Relaxed structures from a DFT study of one Pb atom on free-standing monolayer 1H-MoS2 with a vacancy of one Mo and all its six S neighbours

They can include metastable forms and reference structures, such as a clean host or a free molecule. Learned potentials proposed many of the starting structures, and made any amorphous part.

A slab (Mo26PbS48), relaxed in r2SCAN+rVV10:
75
Lattice="14.2758 8.2421 0 -14.2758 8.2421 0 0 0 17" pbc="T T F"
S -3.02 1.743 6.948
S 3.017 1.743 6.949
S -0.001 12.998 6.947
S -4.744 4.548 6.953
S -1.549 4.454 6.951
S 1.547 4.454 6.951
S 4.742 4.548 6.953
S -7.957 4.594 6.952
S 7.956 4.594 6.953
S -6.371 7.333 6.954
S -3.166 7.301 6.954
S -0.001 7.297 6.952
S 3.164 7.301 6.954
S 6.369 7.333 6.954
S -9.646 7.356 6.95
S 9.643 7.356 6.951
S -7.966 10.076 6.953
S -4.741 10.093 6.954
S -1.568 10.103 6.953
S 1.566 10.103 6.953
S 4.739 10.093 6.954
S 7.965 10.076 6.953
S -3.084 12.917 6.951
S 3.082 12.917 6.951
Pb -0.003 0.002 8.502
Mo -4.702 2.715 8.5
Mo -1.451 2.652 8.5
Mo 1.448 2.653 8.5
Mo 4.7 2.714 8.5
Mo -3.15 5.444 8.5
Mo -0.001 5.43 8.5
Mo 3.148 5.444 8.5
Mo -9.574 5.527 8.5
Mo -6.351 5.489 8.5
Mo 6.349 5.489 8.501
Mo 9.573 5.528 8.501
Mo -11.255 8.17 8.5
Mo -7.988 8.248 8.5
Mo -4.759 8.242 8.501
Mo -1.579 8.241 8.5
Mo 1.578 8.241 8.5
Mo 4.758 8.242 8.501
Mo 7.986 8.248 8.5
Mo 11.253 8.171 8.501
Mo -6.348 10.997 8.5
Mo -3.141 11.036 8.5
Mo 3.139 11.035 8.501
Mo 6.346 10.997 8.5
Mo -0.001 11.055 8.5
Mo -1.572 13.904 8.5
Mo 1.57 13.903 8.5
S -4.744 4.548 10.047
S -1.549 4.454 10.05
S 1.547 4.454 10.049
S 4.742 4.548 10.047
S -7.957 4.594 10.048
S 7.956 4.594 10.048
S -6.371 7.333 10.047
S -3.165 7.301 10.047
S -0.001 7.297 10.048
S 3.163 7.301 10.047
S 6.369 7.332 10.047
S -7.966 10.076 10.047
S -4.741 10.093 10.047
S -1.568 10.103 10.048
S 1.566 10.103 10.047
S 4.74 10.093 10.048
S 7.965 10.076 10.047
S -3.083 12.917 10.05
S 3.082 12.917 10.05
S -3.02 1.743 10.053
S 3.018 1.743 10.052
S -9.645 7.356 10.05
S 9.643 7.356 10.05
S -0.001 12.997 10.053
